Relaxed structures: Fm-3m HfN(100) on P21/m ZrSe3(001)

6 cells of HfN(100) on 3 of ZrSe3(001), with [011] along [1-10]; the film is strained by +3.4% and −3.3% in the plane and +0.1% along its normal. The learned potential PET-MAD placed the film on the substrate, for up to three pairs of terminations. DFT then relaxed up to 6 Å on each side of the interface, with the rest of the substrate held and the rest of the film rigid, and the same atoms of each slab alone.

The interface (36 Hf, 36 N, 54 Se and 18 Zr atoms), relaxed in r2SCAN+rVV10:
144
Lattice="3.761 5.4177 0 -7.522 5.4177 0 0 0 53.76" pbc="T T F"
Se -2.828 2.155 7.28
Se 0.933 2.155 7.28
Se -6.58 5.232 7.255
Se -2.819 5.232 7.255
Se 0.942 5.232 7.255
Se -2.828 7.573 7.28
Zr -0.943 0.978 8.901
Zr -4.704 6.396 8.901
Zr -0.943 6.396 8.901
Se -4.701 3.69 9.888
Se -0.94 3.69 9.888
Se -4.701 9.107 9.888
Se -6.583 6.395 10.883
Se -2.822 6.395 10.883
Se 0.939 6.395 10.883
Zr -2.821 3.688 11.869
Zr 0.94 3.688 11.869
Zr -2.821 9.106 11.869
Se -0.94 2.49 13.474
Se -4.701 4.844 13.531
Se -0.94 4.844 13.531
Se 2.821 4.844 13.531
Se -4.701 7.908 13.474
Se -0.94 7.907 13.474
Se -6.582 6.474 16.71
Se -2.821 6.474 16.71
Se 0.94 6.474 16.71
Se -2.821 3.41 16.768
Se 0.94 3.41 16.768
Se -2.821 8.828 16.768
Zr -0.94 2.211 18.372
Zr -4.701 7.629 18.372
Zr -0.94 7.629 18.372
Se -4.701 4.924 19.345
Se -0.94 4.924 19.345
Se 2.821 4.924 19.345
Se -2.821 2.209 20.361
Se 0.94 2.209 20.361
Se -2.821 7.627 20.361
Zr -6.582 4.922 21.333
Zr -2.821 4.922 21.333
Zr 0.94 4.922 21.333
Se -4.701 3.724 22.938
Se -0.94 3.724 22.938
Se -4.701 9.141 22.938
Se -4.701 6.078 22.995
Se -0.94 6.078 22.995
Se 2.821 6.078 22.995
Se -2.821 2.29 26.174
Se 0.94 2.29 26.174
Se -2.821 4.644 26.232
Se 0.94 4.644 26.232
Se -2.821 7.708 26.174
Se -2.821 10.062 26.232
Zr -4.701 3.445 27.836
Zr -0.94 3.445 27.836
Zr -4.701 8.863 27.836
Se -4.697 6.156 28.837
Se -0.959 0.737 28.871
Se -0.919 6.157 28.874
Se -2.828 3.434 29.811
Se 0.949 3.456 29.811
Se -2.82 8.863 29.821
Zr -6.573 6.161 30.81
Zr -2.824 6.152 30.815
Zr 0.943 6.157 30.894
Se -0.811 2.129 32.351
Se -4.727 4.822 32.372
Se -1.063 4.761 32.353
Se 2.804 4.803 32.428
Se -4.674 7.496 32.37
Se -0.912 7.512 32.431
Hf -4.682 6.17 34.821
Hf 0.318 2.536 35.09
Hf -2.156 4.389 35.089
Hf 2.217 5.26 35.074
Hf -0.295 7.084 35.077
Hf -2.8 8.88 35.14
N -1.896 2.108 35.197
N -4.351 3.904 35.215
N 0.057 4.819 35.195
N -6.844 5.732 35.16
N -2.519 6.61 35.161
N -5.008 8.438 35.215
N 0.326 2.558 37.265
N -2.164 4.367 37.267
N 2.228 5.27 37.285
N -4.681 6.171 37.253
N -0.306 7.073 37.286
N -2.8 8.88 37.262
Hf -1.874 2.102 37.404
Hf -4.355 3.934 37.402
Hf 0.036 4.823 37.403
Hf -6.849 5.736 37.391
Hf -2.513 6.606 37.391
Hf -5.005 8.409 37.401
Hf 0.336 2.557 39.578
Hf -2.174 4.369 39.579
Hf 2.219 5.267 39.588
Hf -4.68 6.172 39.602
Hf -0.296 7.076 39.588
Hf -2.8 8.881 39.571
N -1.857 2.107 39.678
N -4.37 3.914 39.679
N 0.019 4.819 39.678
N -6.876 5.717 39.672
N -2.484 6.627 39.672
N -4.99 8.429 39.679
Hf -1.858 2.11 41.881
N 0.336 2.562 41.881
Hf -4.366 3.916 41.881
N -2.172 4.368 41.881
Hf 0.022 4.819 41.881
N 2.216 5.271 41.881
Hf -6.873 5.722 41.881
N -4.679 6.173 41.881
Hf -2.485 6.625 41.881
N -0.291 7.076 41.881
Hf -4.992 8.431 41.881
N -2.799 8.882 41.881
Hf 0.336 2.561 44.129
Hf -2.172 4.367 44.129
Hf 2.216 5.27 44.129
Hf -4.679 6.173 44.129
Hf -0.291 7.076 44.129
Hf -2.798 8.882 44.129
N -1.857 2.109 44.153
N -4.364 3.915 44.153
N 0.023 4.818 44.153
N -6.872 5.721 44.153
N -2.484 6.624 44.153
N -4.991 8.43 44.153
Hf -1.856 2.11 46.29
Hf -4.363 3.915 46.29
Hf 0.025 4.818 46.29
Hf -6.871 5.721 46.29
Hf -2.483 6.624 46.29
Hf -4.99 8.43 46.29
N 0.337 2.561 46.481
N -2.17 4.367 46.481
N 2.218 5.27 46.481
N -4.677 6.173 46.481
N -0.289 7.076 46.481
N -2.797 8.882 46.481

The strained slab of Fm-3m HfN(100) alone (36 Hf and 36 N atoms), relaxed in r2SCAN+rVV10:
72
Lattice="3.761 5.4177 0 -7.522 5.4177 0 0 0 25.6" pbc="T T F"
N -1.855 2.115 7.096
N -4.362 3.92 7.097
N 0.025 4.823 7.097
N -6.87 5.726 7.097
N -2.482 6.629 7.097
N -4.989 8.435 7.097
Hf 0.339 2.566 7.274
Hf -2.168 4.372 7.274
Hf 2.219 5.275 7.274
Hf -4.676 6.178 7.274
Hf -0.288 7.081 7.274
Hf -2.795 8.887 7.274
N 0.339 2.567 9.373
N -2.168 4.372 9.373
N 2.219 5.275 9.373
N -4.676 6.178 9.373
N -0.288 7.081 9.373
N -2.795 8.887 9.373
Hf -1.855 2.115 9.46
Hf -4.362 3.921 9.46
Hf 0.025 4.824 9.46
Hf -6.87 5.727 9.46
Hf -2.482 6.63 9.46
Hf -4.989 8.435 9.46
Hf 0.339 2.567 11.622
Hf -2.168 4.373 11.623
Hf 2.219 5.276 11.623
Hf -4.676 6.179 11.623
Hf -0.288 7.082 11.622
Hf -2.795 8.887 11.623
N -1.855 2.116 11.726
N -4.362 3.921 11.726
N 0.026 4.824 11.726
N -6.87 5.727 11.726
N -2.482 6.63 11.726
N -4.989 8.436 11.726
Hf -1.855 2.115 13.923
N 0.339 2.567 13.923
Hf -4.362 3.921 13.923
N -2.168 4.373 13.923
Hf 0.026 4.824 13.923
N 2.22 5.276 13.923
Hf -6.87 5.727 13.923
N -4.676 6.179 13.923
Hf -2.482 6.63 13.923
N -0.288 7.082 13.923
Hf -4.989 8.436 13.923
N -2.795 8.888 13.923
N -1.854 2.115 16.195
Hf 0.339 2.566 16.171
N -4.361 3.921 16.195
Hf -2.168 4.372 16.171
N 0.027 4.824 16.195
Hf 2.22 5.275 16.171
N -6.868 5.726 16.195
Hf -4.676 6.178 16.171
N -2.48 6.629 16.195
Hf -0.288 7.081 16.171
N -4.988 8.435 16.195
Hf -2.795 8.887 16.171
Hf -1.853 2.115 18.332
Hf -4.36 3.921 18.332
Hf 0.028 4.824 18.332
Hf -6.867 5.726 18.332
Hf -2.479 6.63 18.332
Hf -4.987 8.435 18.332
N 0.341 2.566 18.523
N -2.167 4.372 18.523
N 2.221 5.275 18.523
N -4.674 6.178 18.523
N -0.286 7.081 18.523
N -2.793 8.887 18.523
